Relaxed point defects in Si18C20Al5N4P (Pm)

Each is one defect in a periodic cell, named by the atoms that it adds and removes. Nearby atoms may have rearranged, and its site needn't be the most stable one. Unless it was free, the lattice is the bulk crystal's, which may come from another functional.

N in place of one Al atom (Al19C80N17P4Si72, charge -2), loosely relaxed in r2SCAN:
192
Lattice="10.6781 -6.1667 0.0023 10.6781 6.1667 0.0023 -0.0074 0 15.1273" pbc="T T T"
Si 8.037 -4.616 0.004
Si 13.369 -1.551 0.009
Si 2.703 -1.549 0.019
Si 0.036 0 0.034
Si 10.683 0.003 0.004
Si 16.018 0.004 0.006
Si 2.699 1.551 0.02
Si 8.026 1.556 0.004
Si 13.37 1.556 0.012
Si 10.702 3.087 0.001
Si 8.033 4.619 0.013
C 5.413 -3.11 1.828
C 5.286 0.016 1.835
C 8.088 -4.566 1.864
C 13.417 -4.55 1.88
C 10.73 -3.076 1.894
C 8.062 -1.604 1.86
C 13.398 -1.599 1.871
C 0.011 0.002 1.922
C 10.615 0.006 1.866
C 15.952 0.012 1.867
C 8.064 1.618 1.864
C 13.399 1.615 1.87
C 5.397 3.108 1.86
C 10.731 3.09 1.897
C 8.082 4.575 1.875
C 13.433 4.556 1.878
Si 9.825 -4.625 2.471
Si 7.167 -3.092 2.459
Si 12.507 -3.082 2.476
Si 4.52 -1.556 2.464
Si 9.796 -1.539 2.458
Si 15.142 -1.536 2.463
Al 7.131 0.008 2.48
Al 12.481 0.01 2.487
Al 17.817 0.008 2.487
Si 4.482 1.556 2.507
Si 9.798 1.554 2.461
Si 15.139 1.569 2.478
Si 7.161 3.099 2.467
Si 12.51 3.098 2.483
Si 9.824 4.632 2.488
Al 1.926 -0.005 2.593
N 4.667 -1.695 4.136
N 4.539 1.682 4.219
N 9.831 -4.622 4.285
N 7.18 -3.103 4.277
N 12.459 -3.059 4.3
N 9.813 -1.536 4.275
N 15.133 -1.504 4.274
N 9.814 1.556 4.277
N 15.122 1.582 4.282
N 7.15 3.105 4.285
N 12.448 3.105 4.294
N 9.83 4.63 4.301
N 7.174 0.018 4.381
N 12.475 0.019 4.396
N 17.82 0.014 4.396
N 1.861 0.039 4.558
Al 8.923 -3.083 4.941
Al 14.271 -3.111 4.916
Al 6.256 -1.521 4.905
Al 16.909 -1.524 4.94
Al 8.924 0.014 4.947
Al 14.26 0.044 4.941
Al 6.201 1.524 4.914
Al 16.895 1.557 4.938
Al 8.912 3.094 4.945
Al 11.592 -4.596 5.004
Al 11.586 -1.511 4.953
Al 19.601 0.003 4.956
Al 11.592 1.554 4.955
Al 14.229 3.322 4.964
Al 11.627 4.64 5.058
N 2.799 -0.612 5.561
C 3.253 -0.064 6.79
C 8.85 -3.08 6.94
C 14.182 -3.092 6.926
C 6.2 -1.51 6.945
C 6.209 1.509 6.948
C 8.837 3.074 6.945
C 11.462 -4.659 7.006
C 11.523 -1.495 6.981
C 16.855 -1.496 6.973
C 8.965 -0.002 6.976
C 14.295 -0.002 6.977
C 19.608 0.002 6.985
C 11.518 1.497 6.989
C 16.854 1.499 6.977
C 14.176 3.082 6.965
C 11.416 4.636 7.06
Si 13.274 -4.618 7.535
P 5.324 0.005 7.455
Si 10.604 -3.076 7.592
Si 15.956 -3.098 7.557
Si 7.995 -1.54 7.563
Si 13.345 -1.548 7.566
Si 18.666 -1.548 7.578
P 10.666 -0.001 7.567
P 16 0 7.558
P 21.299 -0.012 7.593
Si 7.994 1.535 7.565
Si 13.344 1.54 7.574
Si 18.666 1.546 7.574
Si 10.578 3.064 7.612
Si 15.947 3.092 7.568
Si 13.236 4.575 7.594
C 5.293 -0.009 9.355
C 10.663 -0.007 9.414
C 16 -0.003 9.408
C 21.328 -0.002 9.436
C 2.651 1.526 9.437
C 10.653 -3.083 9.479
C 15.992 -3.089 9.454
C 13.332 -1.55 9.462
C 7.99 -1.544 9.46
C 7.986 1.532 9.463
C 13.328 1.532 9.471
C 18.668 1.542 9.471
C 10.641 3.063 9.497
C 15.99 3.08 9.464
C 7.991 4.617 9.472
C 13.31 4.602 9.485
Si 11.557 -4.621 10.083
Si 8.88 -3.083 10.099
Si 14.22 -3.096 10.081
Si 11.561 -1.555 10.087
Si 16.892 -1.558 10.079
Si 6.208 -1.55 10.057
Si 3.521 -0.016 10.063
Si 8.869 -0.005 10.084
Si 14.209 -0.007 10.085
Si 19.542 -0.002 10.099
Si 6.204 1.537 10.055
Si 11.558 1.541 10.095
Si 16.892 1.551 10.08
Si 8.873 3.072 10.109
Si 14.216 3.075 10.1
Si 11.545 4.605 10.102
C 6.219 -1.533 11.943
C 3.559 -0.004 11.95
C 6.216 1.529 11.943
C 11.564 -4.635 11.963
C 8.895 -3.087 11.972
C 14.228 -3.089 11.96
C 11.562 -1.537 11.965
C 16.896 -1.538 11.958
C 8.901 -0.002 11.963
C 14.236 -0.005 11.962
C 19.574 -0.002 11.978
C 11.561 1.531 11.971
C 16.897 1.532 11.959
C 8.888 3.082 11.982
C 14.229 3.078 11.973
C 11.554 4.629 11.978
Si 9.79 -4.628 12.612
Si 7.114 -3.083 12.587
Si 12.455 -3.087 12.601
Si 4.446 -1.545 12.598
Si 9.787 -1.545 12.605
Si 15.121 -1.547 12.599
Si 1.784 -0.003 12.614
Si 7.116 -0.002 12.601
Si 12.458 -0.002 12.616
Si 17.791 -0.002 12.615
Si 4.444 1.539 12.596
Si 9.785 1.541 12.609
Si 15.121 1.538 12.601
Si 7.109 3.079 12.594
Si 12.454 3.082 12.608
Si 9.784 4.625 12.621
C 9.81 -4.63 14.488
C 7.132 -3.086 14.451
C 12.463 -3.084 14.473
C 4.464 -1.546 14.464
C 9.799 -1.543 14.476
C 15.132 -1.541 14.468
C 1.801 0.001 14.497
C 7.131 0.003 14.48
C 12.466 0.001 14.498
C 17.804 0 14.497
C 9.798 1.548 14.479
C 15.131 1.538 14.463
C 4.459 1.55 14.463
C 7.124 3.088 14.462
C 12.462 3.087 14.477
C 9.804 4.631 14.495
Si 5.362 -3.095 15.095
Si 10.695 -3.082 15.122
Si 8.019 -1.55 15.126
Si 5.339 0.007 15.124
Si 5.354 3.091 15.112

N in place of one Al atom (Al19C80N17P4Si72, charge -4), loosely relaxed in r2SCAN:
192
Lattice="10.6781 -6.1667 0.0023 10.6781 6.1667 0.0023 -0.0074 0 15.1273" pbc="T T T"
Si 10.681 -6.153 0.015
Si 8.02 -4.611 0.016
Si 13.362 -4.599 0.017
Si 2.681 -1.536 0.018
Si 8.016 -1.545 0.001
Si 8.015 1.558 0.003
Si 13.357 1.559 0.01
Si 8.019 4.623 0.01
C 10.691 -3.066 1.824
C 13.4 -1.574 1.831
C 5.273 -0.002 1.792
C 15.948 0.027 1.835
C 8.056 -4.547 1.873
C 13.404 -4.519 1.856
C 5.367 -3.062 1.888
C 16.066 -3.051 1.856
C 8.042 -1.588 1.857
C 10.605 0.015 1.857
C 21.301 0.023 1.875
C 8.049 1.621 1.864
C 13.385 1.632 1.868
C 10.713 3.101 1.891
C 8.061 4.579 1.868
C 13.385 4.594 1.878
Si 9.81 -4.591 2.496
Si 7.145 -3.069 2.471
Si 12.475 -3.034 2.472
Si 4.45 -1.497 2.494
Si 9.786 -1.539 2.454
Si 15.126 -1.529 2.503
Al 7.105 0.015 2.492
Al 12.478 0.006 2.487
Al 17.8 0.016 2.5
Al 1.818 0.064 2.538
Si 4.484 1.562 2.459
Si 9.787 1.558 2.459
Si 15.13 1.559 2.465
Si 7.142 3.104 2.468
Si 12.492 3.116 2.477
Si 9.8 4.654 2.468
N 12.213 -2.932 4.122
N 4.7 1.423 4.111
N 15.219 -1.393 4.211
N 9.82 -4.595 4.286
N 7.119 -3.065 4.293
N 4.462 -1.506 4.281
N 9.763 -1.496 4.262
N 9.809 1.575 4.274
N 15.128 1.585 4.274
N 7.162 3.115 4.286
N 12.456 3.134 4.299
N 9.828 4.654 4.28
N 7.184 0.002 4.394
N 17.846 0.016 4.404
N 1.83 0.075 4.425
N 12.471 0.062 4.388
Al 8.931 -3.075 4.927
Al 6.215 -1.489 4.942
Al 11.576 -1.491 4.909
Al 16.871 -1.524 4.929
Al 8.922 0.018 4.946
Al 14.263 -0.035 4.923
Al 6.259 1.548 4.919
Al 16.91 1.533 4.94
Al 11.589 1.571 4.95
Al 8.92 3.122 4.937
Al 14.257 3.147 4.932
Al 19.628 0.051 4.951
Al 11.617 4.73 4.965
Al 11.887 -4.432 5.091
Al 3.569 0.411 5.094
N 13.625 -4.082 5.961
C 8.855 -3.094 6.94
C 14.199 3.048 6.94
C 8.866 3.07 6.939
C 14.17 -3.159 6.969
C 6.21 -1.517 6.984
C 11.513 -1.513 6.965
C 16.871 -1.517 6.975
C 8.972 -0.008 6.979
C 14.298 -0.019 6.971
C 19.617 -0.031 6.99
C 6.198 1.455 6.973
C 11.532 1.484 6.981
C 16.866 1.475 6.979
C 11.529 4.664 7.001
C 11.422 -4.723 7.092
C 3.666 -0.123 7.093
Si 13.338 -1.589 7.522
P 16.003 -0.03 7.546
Si 5.269 3.037 7.526
Si 10.616 -3.121 7.593
Si 8.012 -1.558 7.563
P 5.327 -0.044 7.587
P 10.676 -0.02 7.555
P 21.306 -0.016 7.599
Si 2.627 1.439 7.564
Si 8.004 1.526 7.563
Si 13.357 1.51 7.56
Si 18.684 1.523 7.567
Si 10.634 3.076 7.578
Si 15.971 3.067 7.57
Si 7.989 4.609 7.562
Si 13.36 4.58 7.599
C 13.339 -1.566 9.441
C 5.339 -0.018 9.434
C 10.67 -0.014 9.406
C 16.005 -0.016 9.403
C 5.311 3.064 9.444
C 10.643 6.126 9.444
C 10.655 -3.094 9.487
C 8 -1.555 9.466
C 2.632 1.486 9.493
C 7.999 1.532 9.462
C 13.336 1.52 9.461
C 18.675 1.528 9.47
C 10.656 3.065 9.474
C 15.997 3.07 9.471
C 7.989 4.604 9.463
C 13.324 4.585 9.493
Si 11.553 -4.645 10.09
Si 8.887 -3.094 10.098
Si 14.209 -3.125 10.061
Si 6.226 -1.563 10.085
Si 11.569 -1.567 10.071
Si 16.89 -1.575 10.068
Si 3.529 -0.026 10.091
Si 8.878 -0.009 10.075
Si 14.211 -0.027 10.07
Si 19.543 -0.023 10.094
Si 6.219 1.542 10.072
Si 11.563 1.536 10.076
Si 16.899 1.535 10.077
Si 8.884 3.071 10.093
Si 14.221 3.059 10.099
Si 11.555 4.595 10.099
C 14.224 -3.092 11.949
C 11.546 -4.64 11.969
C 8.884 -3.09 11.973
C 6.219 -1.545 11.962
C 11.559 -1.538 11.951
C 16.894 -1.543 11.95
C 3.559 -0.015 11.971
C 8.899 -0.002 11.953
C 14.235 -0.008 11.953
C 19.566 -0.01 11.971
C 6.219 1.534 11.952
C 11.558 1.531 11.957
C 16.894 1.527 11.96
C 8.889 3.079 11.97
C 14.226 3.069 11.97
C 11.555 4.623 11.974
Si 9.776 -4.633 12.607
Si 7.107 -3.09 12.6
Si 12.449 -3.09 12.59
Si 4.439 -1.555 12.601
Si 15.117 -1.554 12.59
Si 9.782 -1.544 12.594
Si 1.775 -0.002 12.616
Si 7.115 -0.001 12.599
Si 12.454 -0.005 12.604
Si 17.787 -0.009 12.612
Si 4.439 1.54 12.595
Si 9.783 1.541 12.601
Si 15.117 1.535 12.602
Si 7.108 3.08 12.593
Si 12.449 3.079 12.604
Si 9.781 4.621 12.611
C 9.78 -4.625 14.466
C 7.109 -3.082 14.467
C 12.448 -3.076 14.451
C 4.442 -1.551 14.458
C 9.783 -1.534 14.456
C 15.128 -1.537 14.45
C 1.781 0.009 14.492
C 7.122 0.005 14.471
C 12.456 0.009 14.481
C 17.795 0.003 14.489
C 4.451 1.552 14.456
C 9.788 1.55 14.472
C 15.122 1.551 14.467
C 7.117 3.091 14.459
C 12.451 3.091 14.474
C 9.789 4.63 14.481
Si 5.337 -3.076 15.123
Si 10.671 -3.079 15.099
Si 16.02 -3.069 15.115
Si 13.357 -1.544 15.127
Si 5.325 -0.004 15.102
Si 10.668 0.004 15.125
Si 16.002 0.008 15.126
Si 10.682 3.092 15.122

N in place of one Al atom (Al19C80N17P4Si72, charge +1, atomic moments summing to 0.7 μB), loosely relaxed in r2SCAN:
192
Lattice="10.6781 -6.1667 0.0023 10.6781 6.1667 0.0023 -0.0074 0 15.1273" pbc="T T T"
Si 8.019 -4.624 0.003
Si 8.014 -1.554 0.008
Si 13.356 -1.571 0.001
Si 10.668 -0.002 0.005
Si 16.002 -0.002 0.002
Si 8.014 1.551 0.008
Si 13.356 1.568 0.002
Si 8.019 4.621 0.002
C 8.093 -4.59 1.872
C 5.329 -3.058 1.893
C 10.697 -3.075 1.888
C 13.379 -1.697 1.872
C 8.043 -1.61 1.873
C 2.523 -1.323 1.875
C 0.251 -0.001 1.866
C 5.265 -0.001 1.86
C 10.603 -0.001 1.87
C 15.919 -0.001 1.874
C 2.523 1.321 1.875
C 8.043 1.607 1.872
C 13.379 1.695 1.872
C 5.33 3.056 1.893
C 10.696 3.072 1.888
C 8.093 4.588 1.872
N 1.779 -0.001 2.118
Si 9.853 -4.616 2.483
Si 12.431 -3.16 2.496
Si 7.151 -3.085 2.476
Si 15.114 -1.561 2.474
Si 4.405 -1.481 2.482
Si 9.778 -1.538 2.467
Al 7.125 -0.001 2.49
Al 12.467 -0.002 2.475
Al 17.798 -0.001 2.496
Si 4.405 1.479 2.482
Si 9.777 1.535 2.467
Si 15.114 1.559 2.474
Si 7.15 3.083 2.476
Si 12.431 3.157 2.495
Si 9.853 4.613 2.483
N 9.806 -4.629 4.277
N 7.112 -3.089 4.294
N 12.443 -3.102 4.299
N 15.127 -1.552 4.282
N 4.44 -1.537 4.274
N 9.792 -1.545 4.277
N 4.44 1.534 4.275
N 9.792 1.542 4.277
N 15.127 1.549 4.282
N 7.112 3.086 4.294
N 12.443 3.099 4.298
N 9.806 4.626 4.277
N 7.127 -0.002 4.393
N 12.476 -0.001 4.38
N 17.809 -0.002 4.398
N 1.795 -0.001 4.536
Al 11.581 -4.665 4.983
Al 8.901 -3.087 4.95
Al 14.229 -3.092 4.955
Al 6.226 -1.528 4.959
Al 11.57 -1.53 4.956
Al 16.906 -1.528 4.967
Al 3.543 -0.002 4.979
Al 8.904 -0.002 4.964
Al 14.247 -0.002 4.962
Al 19.588 -0.001 4.963
Al 6.226 1.525 4.959
Al 11.571 1.527 4.956
Al 16.905 1.525 4.967
Al 8.901 3.084 4.95
Al 14.228 3.089 4.955
Al 11.581 4.662 4.983
C 8.868 -3.086 6.941
C 14.207 -3.087 6.943
C 8.868 3.083 6.941
C 14.207 3.084 6.943
C 11.53 -4.666 7.004
C 6.198 -1.497 6.98
C 11.539 -1.495 6.98
C 16.876 -1.495 6.985
C 3.643 -0.002 6.996
C 8.97 -0.002 6.982
C 14.31 -0.002 6.981
C 19.649 -0.002 6.982
C 6.198 1.493 6.98
C 11.539 1.491 6.979
C 16.876 1.492 6.985
C 11.53 4.663 7.004
Si 8.015 -4.628 7.583
Si 10.636 -3.083 7.591
Si 15.976 -3.085 7.589
Si 2.674 -1.54 7.581
Si 8.014 -1.545 7.582
Si 13.355 -1.544 7.583
P 0 -0.002 7.573
P 5.341 -0.002 7.576
P 10.677 -0.002 7.57
P 16.015 -0.002 7.575
Si 2.675 1.536 7.581
Si 8.015 1.541 7.581
Si 13.355 1.54 7.583
Si 10.636 3.079 7.591
Si 15.976 3.081 7.589
Si 8.015 4.624 7.583
C 5.34 -0.002 9.417
C 10.673 -0.002 9.415
C 16.011 -0.002 9.417
C 10.668 6.165 9.415
C 8.003 -4.626 9.474
C 10.661 -3.078 9.478
C 16.004 -3.086 9.477
C 8.002 -1.546 9.474
C 13.342 -1.545 9.474
C 2.665 1.542 9.47
C 8.002 1.541 9.474
C 13.342 1.54 9.474
C 10.661 3.073 9.478
C 16.004 3.081 9.477
C 8.003 4.621 9.473
C 13.343 4.62 9.472
Si 11.564 -4.613 10.074
Si 8.89 -3.085 10.105
Si 14.23 -3.086 10.101
Si 6.229 -1.554 10.09
Si 11.567 -1.551 10.09
Si 16.906 -1.553 10.09
Si 3.546 -0.002 10.078
Si 8.88 -0.002 10.091
Si 14.219 -0.002 10.094
Si 19.557 -0.002 10.094
Si 6.228 1.55 10.09
Si 11.567 1.546 10.09
Si 16.906 1.549 10.09
Si 8.89 3.081 10.105
Si 14.23 3.082 10.101
Si 11.564 4.609 10.074
C 11.554 -4.629 11.949
C 11.554 4.625 11.949
C 8.888 -3.084 11.984
C 14.228 -3.085 11.978
C 6.22 -1.538 11.973
C 11.558 -1.534 11.973
C 16.897 -1.538 11.97
C 3.566 -0.002 11.955
C 8.898 -0.002 11.973
C 14.236 -0.002 11.975
C 19.574 -0.002 11.976
C 6.22 1.534 11.972
C 11.558 1.53 11.973
C 16.897 1.534 11.97
C 8.888 3.081 11.984
C 14.228 3.081 11.978
Si 1.775 -0.002 12.546
Si 9.782 -4.626 12.597
Si 7.108 -3.087 12.604
Si 12.447 -3.086 12.587
Si 4.442 -1.546 12.596
Si 9.781 -1.543 12.608
Si 15.122 -1.544 12.605
Si 7.115 -0.002 12.614
Si 12.457 -0.002 12.62
Si 17.789 -0.002 12.613
Si 4.442 1.542 12.596
Si 9.781 1.54 12.608
Si 15.122 1.541 12.604
Si 7.109 3.083 12.604
Si 12.447 3.083 12.587
Si 9.782 4.623 12.596
C 1.776 -0.002 14.411
C 9.789 -4.629 14.483
C 7.107 -3.088 14.485
C 12.444 -3.093 14.471
C 4.436 -1.544 14.484
C 9.783 -1.546 14.484
C 15.121 -1.548 14.481
C 7.112 -0.002 14.502
C 12.46 -0.002 14.519
C 17.79 -0.002 14.503
C 4.437 1.541 14.484
C 9.783 1.542 14.484
C 15.121 1.544 14.481
C 7.108 3.085 14.484
C 12.443 3.09 14.471
C 9.789 4.625 14.483
Si 10.673 -3.081 15.113
Si 2.644 -1.522 15.062
Si 0.023 -0.002 15.057
Si 5.324 -0.001 15.123
Si 2.645 1.519 15.062
Si 5.332 3.082 15.114
Si 10.673 3.078 15.113
Si 16.009 3.082 15.116

N in place of one Al atom (Al19C80N17P4Si72, charge -1, atomic moments summing to 0.7 μB), loosely relaxed in r2SCAN:
192
Lattice="10.6781 -6.1667 0.0023 10.6781 6.1667 0.0023 -0.0074 0 15.1273" pbc="T T T"
Si 8.034 -4.615 0.004
Si 2.697 -1.548 0.019
Si 13.367 -1.55 0.008
Si 0.034 0.001 0.03
Si 5.341 0.008 0.001
Si 10.68 0.003 0.002
Si 16.018 0.005 0.003
Si 2.695 1.553 0.021
Si 13.368 1.556 0.01
Si 8.031 4.619 0.007
C 5.405 -3.1 1.848
C 5.278 0.014 1.846
C 8.087 -4.564 1.868
C 13.412 -4.55 1.889
C 10.728 -3.076 1.896
C 8.059 -1.605 1.861
C 13.399 -1.6 1.87
C 0.01 0.001 1.927
C 10.613 0.005 1.866
C 15.955 0.012 1.865
C 8.06 1.617 1.862
C 13.399 1.612 1.871
C 5.395 3.108 1.861
C 10.729 3.087 1.897
C 8.081 4.573 1.871
C 13.423 4.557 1.887
Si 9.825 -4.623 2.472
Si 7.166 -3.09 2.46
Si 12.505 -3.077 2.476
Si 4.501 -1.547 2.469
Si 9.794 -1.539 2.456
Si 15.142 -1.536 2.459
Al 7.13 0.007 2.475
Al 12.478 0.007 2.484
Al 17.819 0.007 2.483
Si 4.48 1.561 2.507
Si 9.794 1.55 2.457
Si 15.139 1.562 2.47
Si 7.16 3.099 2.462
Si 12.505 3.089 2.478
Si 9.82 4.628 2.478
Al 1.918 -0.003 2.58
N 4.618 -1.692 4.172
N 4.532 1.678 4.221
N 9.849 -4.63 4.291
N 7.17 -3.1 4.281
N 12.463 -3.06 4.301
N 9.809 -1.539 4.274
N 15.139 -1.507 4.271
N 9.809 1.551 4.274
N 15.128 1.563 4.281
N 7.148 3.103 4.283
N 12.455 3.09 4.297
N 9.831 4.629 4.295
N 7.162 0.013 4.38
N 12.476 0.012 4.393
N 17.827 0.011 4.393
N 1.919 0.019 4.632
Al 8.924 -3.086 4.941
Al 14.275 -3.103 4.915
Al 6.251 -1.521 4.908
Al 16.914 -1.525 4.938
Al 8.917 0.008 4.943
Al 14.257 0.026 4.943
Al 6.198 1.526 4.906
Al 16.905 1.546 4.94
Al 8.907 3.088 4.942
Al 11.611 -4.585 5.015
Al 11.582 -1.513 4.953
Al 19.602 0.003 4.957
Al 11.583 1.538 4.953
Al 14.245 3.212 4.952
Al 11.603 4.606 5.029
N 2.921 -0.577 5.513
C 3.413 -0.031 6.835
C 8.847 -3.079 6.939
C 14.182 -3.078 6.926
C 6.177 -1.504 6.942
C 6.17 1.49 6.944
C 8.837 3.073 6.941
C 11.483 -4.658 7.008
C 11.52 -1.491 6.981
C 16.859 -1.497 6.971
C 8.955 -0.001 6.971
C 14.297 0.001 6.976
C 19.624 0 6.984
C 11.519 1.495 6.984
C 16.86 1.496 6.975
C 14.185 3.075 6.955
C 11.462 4.647 7.03
Si 13.294 -4.598 7.548
P 5.297 -0.012 7.456
Si 10.606 -3.07 7.594
Si 15.951 -3.089 7.561
Si 7.992 -1.536 7.564
Si 13.342 -1.538 7.569
Si 18.67 -1.546 7.577
P 10.66 0.001 7.567
P 16.003 -0.001 7.559
P 21.317 -0.007 7.59
Si 7.984 1.53 7.563
Si 13.343 1.536 7.578
Si 18.671 1.542 7.576
Si 10.592 3.066 7.603
Si 15.949 3.08 7.571
Si 13.274 4.574 7.592
C 5.275 -0.007 9.339
C 10.658 -0.003 9.412
C 15.999 -0.002 9.407
C 21.331 -0.002 9.429
C 2.648 1.533 9.443
C 10.65 -3.079 9.479
C 15.988 -3.084 9.454
C 7.984 -1.543 9.458
C 13.329 -1.546 9.463
C 18.668 -1.546 9.471
C 7.98 1.535 9.458
C 13.326 1.535 9.47
C 18.669 1.542 9.47
C 10.642 3.07 9.487
C 15.988 3.077 9.463
C 13.312 4.61 9.48
Si 11.552 -4.617 10.086
Si 8.877 -3.083 10.101
Si 14.218 -3.087 10.088
Si 6.202 -1.553 10.055
Si 11.558 -1.55 10.089
Si 16.893 -1.554 10.08
Si 3.513 -0.009 10.072
Si 8.865 -0.002 10.084
Si 14.208 -0.004 10.087
Si 19.542 -0.002 10.099
Si 6.199 1.544 10.053
Si 11.555 1.545 10.094
Si 16.894 1.549 10.082
Si 8.871 3.077 10.105
Si 14.216 3.075 10.101
Si 11.543 4.607 10.1
C 6.212 -1.53 11.941
C 6.21 1.528 11.94
C 11.561 -4.632 11.965
C 8.891 -3.084 11.974
C 14.225 -3.085 11.964
C 11.559 -1.535 11.966
C 16.893 -1.536 11.958
C 3.556 -0.001 11.954
C 8.897 0 11.962
C 14.234 -0.002 11.963
C 19.574 -0.001 11.977
C 11.557 1.533 11.97
C 16.894 1.534 11.959
C 8.886 3.082 11.978
C 14.226 3.081 11.973
C 11.554 4.63 11.975
Si 9.787 -4.627 12.613
Si 7.11 -3.082 12.587
Si 12.452 -3.084 12.603
Si 4.441 -1.543 12.6
Si 9.784 -1.542 12.606
Si 15.119 -1.543 12.602
Si 1.779 -0.001 12.615
Si 7.112 0 12.6
Si 12.455 0 12.617
Si 17.79 -0.001 12.614
Si 4.439 1.543 12.599
Si 9.783 1.543 12.608
Si 15.119 1.54 12.602
Si 7.106 3.081 12.59
Si 12.45 3.083 12.607
Si 9.783 4.625 12.618
C 9.807 -4.629 14.491
C 7.126 -3.083 14.455
C 12.461 -3.084 14.476
C 4.459 -1.544 14.47
C 9.795 -1.543 14.478
C 15.131 -1.539 14.47
C 1.799 0.002 14.5
C 7.124 0.003 14.481
C 12.464 0.002 14.499
C 17.803 0.002 14.497
C 9.795 1.548 14.479
C 15.13 1.543 14.468
C 4.455 1.551 14.468
C 7.121 3.087 14.46
C 12.461 3.088 14.479
C 9.803 4.631 14.495
Si 5.356 -3.09 15.101
Si 10.693 -3.08 15.122
Si 8.016 -1.549 15.125
Si 8.016 1.555 15.127
Si 5.352 3.092 15.111
Si 10.692 3.086 15.125
